Relaxed structures: Fm-3m ZrO2(111) on P63/mmc MoS2(0001)

3 cells of ZrO2(111) on 4 of MoS2(0001), with [11-2] along [11-20]; the film is strained by +2.0% and +2.0% in the plane and −1.9% along its normal. The learned potential PET-MAD placed the film on the substrate, for up to three pairs of terminations. DFT then relaxed up to 6 Å on each side of the interface, with the rest of the substrate held and the rest of the film rigid, and the same atoms of each slab alone.

The strained slab of Fm-3m ZrO2(111) alone (42 O and 21 Zr atoms), relaxed in r2SCAN+rVV10:
63
Lattice="6.3495 0 0 -3.1748 5.4989 0 0 0 32" pbc="T T F"
O 1.063 1.732 6.675
O 4.235 3.349 6.678
O 0.878 5.288 6.68
Zr 3.114 1.622 7.381
Zr -0.059 3.454 7.381
Zr 3.114 5.286 7.532
O 5.285 1.536 8.141
O 2.108 3.541 8.143
O -1.22 5.29 8.141
O 3.117 1.621 9.498
O -0.06 3.457 9.498
O 3.115 5.288 9.638
Zr 5.229 1.63 10.254
Zr 2.054 3.448 10.256
Zr -1.108 5.288 10.254
O 1.012 1.645 10.955
O 4.186 3.433 10.956
O 0.974 5.288 10.956
O 5.232 1.623 12.43
O 2.058 3.456 12.43
O -1.117 5.289 12.43
Zr 1 1.624 13.135
Zr 4.175 3.457 13.135
Zr 1 5.29 13.135
O 3.116 1.623 13.84
O -0.058 3.456 13.84
O 3.116 5.289 13.84
O 0.999 1.623 15.307
O 4.174 3.456 15.307
O 0.999 5.289 15.307
Zr 3.117 1.624 16.012
Zr -0.058 3.457 16.012
Zr 3.117 5.29 16.012
O 5.233 1.623 16.718
O 2.058 3.456 16.718
O -1.117 5.289 16.718
O 3.116 1.623 18.184
O -0.059 3.456 18.184
O 3.116 5.289 18.184
Zr 5.233 1.624 18.89
Zr 2.058 3.457 18.89
Zr -1.116 5.29 18.89
O 1 1.623 19.595
O 4.175 3.456 19.595
O 1 5.289 19.595
O 5.234 1.621 21.067
O 2.059 3.454 21.067
O -1.116 5.287 21.067
Zr 0.994 1.623 21.766
Zr 4.169 3.456 21.766
Zr 0.994 5.289 21.766
O 3.118 1.621 22.483
O -0.057 3.454 22.483
O 3.118 5.287 22.483
O 1.002 1.622 23.884
O 4.177 3.455 23.884
O 1.002 5.288 23.884
Zr 3.115 1.615 24.592
Zr -0.06 3.448 24.592
Zr 3.115 5.281 24.592
O 5.237 1.625 25.343
O 2.062 3.458 25.343
O -1.112 5.291 25.343
